Relaxed structures: P63/mmc InGaO3(0001) on P21/c SrBiO3(011)

6 cells of InGaO3(0001) on 1 of SrBiO3(011), with [01-10] along [100]; the film is strained by +4.9% and +3.2% in the plane and −3.7% along its normal. The learned potential PET-MAD placed the film on the substrate, for up to three pairs of terminations. DFT then relaxed up to 6 Å on each side of the interface, with the rest of the substrate held and the rest of the film rigid, and the same atoms of each slab alone.

The interface (20 Bi, 18 Ga, 18 In, 114 O and 20 Sr atoms), relaxed in r2SCAN+rVV10:
190
Lattice="5.9366 0 0 0 10.4571 0 0 0 56" pbc="T T F"
Bi 2.872 5.612 6.571
O 4.181 4.187 7.278
Sr 3.034 1.825 7.611
O 3.545 7.275 7.578
O 0.677 2.35 7.804
O 1.294 9.561 7.81
O 4.265 10.219 7.805
O 1.332 5.378 7.957
Sr 5.91 7.576 8.059
Bi 5.843 3.9 8.834
Bi 2.956 9.067 8.843
Sr 5.903 0.493 9.563
O 4.305 2.64 9.58
O 5.212 5.641 9.766
O 1.847 7.745 10.08
O 4.66 8.673 10.091
O 2.425 0.219 10.189
Sr 2.804 5.452 10.336
O 1.183 3.47 10.469
Bi 3.003 2.057 11.335
Bi 5.913 7.309 11.39
O 4.83 0.921 12.096
Sr 3.046 9.216 12.317
O 3.585 4.031 12.417
O 1.25 5.849 12.601
O 4.075 6.943 12.668
Sr 0.078 3.624 12.82
O 0.617 8.961 12.831
O 1.718 1.33 13.113
Bi 0 0.29 13.806
Bi 2.968 5.519 13.806
O 4.218 9.708 14.499
O 5.32 2.077 14.78
Sr 5.859 7.413 14.791
O 1.862 4.094 14.943
O 4.687 5.188 15.011
O 2.352 7.007 15.194
Sr 2.891 1.822 15.294
O 1.107 10.117 15.516
Bi 0 3.728 16.287
Bi 2.968 8.956 16.287
O 4.83 7.796 17.058
Sr 3.046 5.633 17.28
O 3.585 0.449 17.379
O 1.25 2.267 17.563
O 4.075 3.361 17.631
Sr 0.078 0.042 17.783
O 0.617 5.378 17.793
O 1.718 8.204 18.075
Bi 2.968 1.936 18.768
Bi 0 7.165 18.768
O 4.218 6.125 19.461
O 5.32 8.952 19.743
Sr 5.859 3.831 19.754
O 1.862 0.512 19.905
O 4.687 1.606 19.973
O 2.352 3.424 20.157
Sr 2.891 8.697 20.256
O 1.107 6.534 20.478
Bi 0 0.145 21.25
Bi 2.968 5.374 21.25
O 4.83 4.213 22.021
Sr 3.046 2.051 22.243
O 3.585 7.323 22.342
O 1.25 9.142 22.526
O 4.075 10.235 22.594
Sr 0.078 6.916 22.746
O 0.617 1.796 22.756
O 1.718 4.622 23.038
Bi 0 3.583 23.731
Bi 2.968 8.811 23.731
O 4.218 2.543 24.424
Sr 5.859 0.248 24.716
O 5.32 5.369 24.706
O 1.862 7.387 24.868
O 4.687 8.48 24.936
O 2.352 10.299 25.12
Sr 2.891 5.114 25.219
O 1.107 2.952 25.441
Bi 5.916 7.15 26.207
Bi 2.959 1.737 26.257
O 4.775 0.508 26.849
O 3.39 3.814 27.262
Sr 5.84 3.722 27.407
O 4.199 6.396 27.453
Sr 2.998 8.794 27.497
O 1.176 5.87 27.716
O 0.485 8.699 27.787
O 1.866 0.682 28.058
Bi 5.868 0.17 28.599
Bi 2.857 5.236 28.749
O 5.099 2.112 29.084
O 1.604 3.536 29.329
O 4.367 9.616 29.514
O 3.161 7.209 29.725
Sr 5.615 7.162 29.7
Sr 3.068 1.209 30.167
O 4.234 4.667 30.335
O 0.616 0.83 30.713
Bi 0.203 3.032 30.892
O 1.117 8.586 31.046
O 1.64 5.634 31.194
Ga 2.381 7.339 31.412
Ga 2.938 4.416 31.668
O 2.256 2.731 31.896
Ga 0.93 10.084 32.031
O 2.399 0.295 33.038
O 2.946 7.618 33.188
O 5.783 2.463 33.429
O 5.754 9.581 33.419
O 3.142 4.5 33.482
O 5.919 6.008 33.502
In 1.931 2.455 34.078
In 4.902 7.69 34.263
In 1.914 5.999 34.442
In 4.975 0.798 34.538
In 4.993 4.292 34.465
In 1.963 9.447 34.62
O 3.793 2.416 35.301
O 1.015 0.783 35.393
O 1.024 4.181 35.354
O 3.892 6.089 35.411
O 0.967 7.777 35.37
O 3.952 9.472 35.356
Ga 0.944 0.769 37.274
O 4.894 0.769 37.275
O 1.925 2.512 37.275
Ga 3.912 2.512 37.274
Ga 0.944 4.255 37.274
O 4.894 4.255 37.275
O 1.925 5.998 37.275
Ga 3.912 5.998 37.274
Ga 0.944 7.741 37.274
O 4.894 7.741 37.275
O 1.925 9.483 37.275
Ga 3.912 9.484 37.274
O 0.959 0.77 39.189
O 3.927 2.513 39.189
O 0.959 4.256 39.189
O 3.927 5.999 39.189
O 0.959 7.742 39.189
O 3.927 9.485 39.189
In 4.912 0.77 40.17
In 1.944 2.513 40.17
In 4.912 4.256 40.17
In 1.944 5.999 40.17
In 4.912 7.742 40.17
In 1.944 9.485 40.17
O 2.929 0.769 41.151
O 5.898 2.512 41.151
O 2.929 4.255 41.151
O 5.898 5.997 41.151
O 2.929 7.74 41.151
O 5.898 9.483 41.151
Ga 2.944 0.768 43.066
O 4.93 0.767 43.067
O 1.961 2.51 43.067
Ga 5.912 2.511 43.066
Ga 2.944 4.254 43.066
O 4.93 4.253 43.067
O 1.961 5.996 43.067
Ga 5.912 5.997 43.066
Ga 2.944 7.74 43.066
O 4.929 7.739 43.067
O 1.961 9.481 43.067
Ga 5.912 9.482 43.066
O 2.963 0.766 45.009
O 5.856 2.511 44.951
O 2.963 4.252 45.009
O 5.856 5.997 44.951
O 2.963 7.738 45.009
O 5.856 9.483 44.951
In 4.952 0.768 45.888
In 4.952 4.254 45.888
In 4.952 7.74 45.888
In 1.879 2.512 46.005
In 1.879 5.997 46.005
In 1.879 9.483 46.005
O 0.924 0.769 46.896
O 0.924 4.255 46.896
O 0.924 7.741 46.896
O 3.952 2.512 47.031
O 3.952 5.998 47.031
O 3.952 9.483 47.031
Ga 4.188 2.511 48.83
Ga 4.188 5.997 48.83
Ga 4.188 9.482 48.83
O 4.233 0.767 49.449
O 4.233 4.253 49.449
O 4.233 7.739 49.449

The strained slab of P63/mmc InGaO3(0001) alone (18 Ga, 18 In and 54 O atoms), relaxed in r2SCAN+rVV10:
90
Lattice="5.9366 0 0 0 10.4571 0 0 0 32" pbc="T T F"
O 2.612 2.525 6.748
O 2.612 6.01 6.748
O 2.612 9.496 6.748
Ga 2.658 0.782 7.36
Ga 2.658 4.268 7.36
Ga 2.658 7.753 7.359
O 2.914 0.781 9.149
O 2.914 4.267 9.149
O 2.914 7.753 9.149
O 0.011 2.524 9.272
O 0.011 6.01 9.272
O 0.011 9.495 9.272
In 4.99 0.781 10.171
In 4.99 4.267 10.171
In 4.989 7.752 10.171
In 1.915 2.524 10.293
In 1.915 6.01 10.293
In 1.915 9.495 10.292
O 1.011 0.781 11.224
O 3.906 2.524 11.166
O 1.011 4.267 11.224
O 3.905 6.009 11.166
O 1.011 7.752 11.224
O 3.905 9.495 11.166
Ga 0.954 0.781 13.105
O 4.903 0.781 13.106
O 1.935 2.523 13.106
Ga 3.922 2.524 13.105
Ga 0.953 4.266 13.105
O 4.903 4.266 13.106
O 1.935 6.009 13.106
Ga 3.922 6.009 13.105
Ga 0.953 7.752 13.105
O 4.903 7.752 13.106
O 1.935 9.495 13.106
Ga 3.922 9.495 13.105
O 0.969 0.782 15.021
O 3.937 2.525 15.021
O 0.969 4.268 15.021
O 3.937 6.01 15.021
O 0.969 7.753 15.021
O 3.937 9.496 15.021
In 4.922 0.782 16.001
In 1.954 2.525 16.001
In 4.922 4.267 16.001
In 1.954 6.01 16.001
In 4.922 7.753 16.001
In 1.953 9.496 16.001
O 2.939 0.78 16.982
O 5.907 2.523 16.982
O 2.939 4.266 16.982
O 5.907 6.009 16.982
O 2.939 7.752 16.982
O 5.907 9.495 16.982
Ga 2.953 0.78 18.897
O 4.939 0.779 18.899
O 1.971 2.522 18.899
Ga 5.921 2.523 18.897
Ga 2.953 4.265 18.897
O 4.939 4.264 18.899
O 1.971 6.007 18.899
Ga 5.921 6.008 18.897
Ga 2.953 7.751 18.897
O 4.939 7.75 18.899
O 1.971 9.493 18.899
Ga 5.921 9.494 18.897
O 2.972 0.778 20.84
O 5.866 2.523 20.782
O 2.972 4.264 20.84
O 5.866 6.008 20.782
O 2.972 7.749 20.84
O 5.866 9.494 20.782
In 4.962 0.78 21.719
In 4.962 4.266 21.719
In 4.962 7.751 21.719
In 1.888 2.523 21.836
In 1.888 6.009 21.836
In 1.888 9.495 21.836
O 0.933 0.781 22.727
O 0.933 4.266 22.727
O 0.933 7.752 22.727
O 3.961 2.523 22.862
O 3.961 6.009 22.862
O 3.961 9.495 22.862
Ga 4.197 2.522 24.661
Ga 4.197 6.008 24.661
Ga 4.197 9.494 24.661
O 4.243 0.779 25.28
O 4.243 4.264 25.28
O 4.243 7.75 25.28
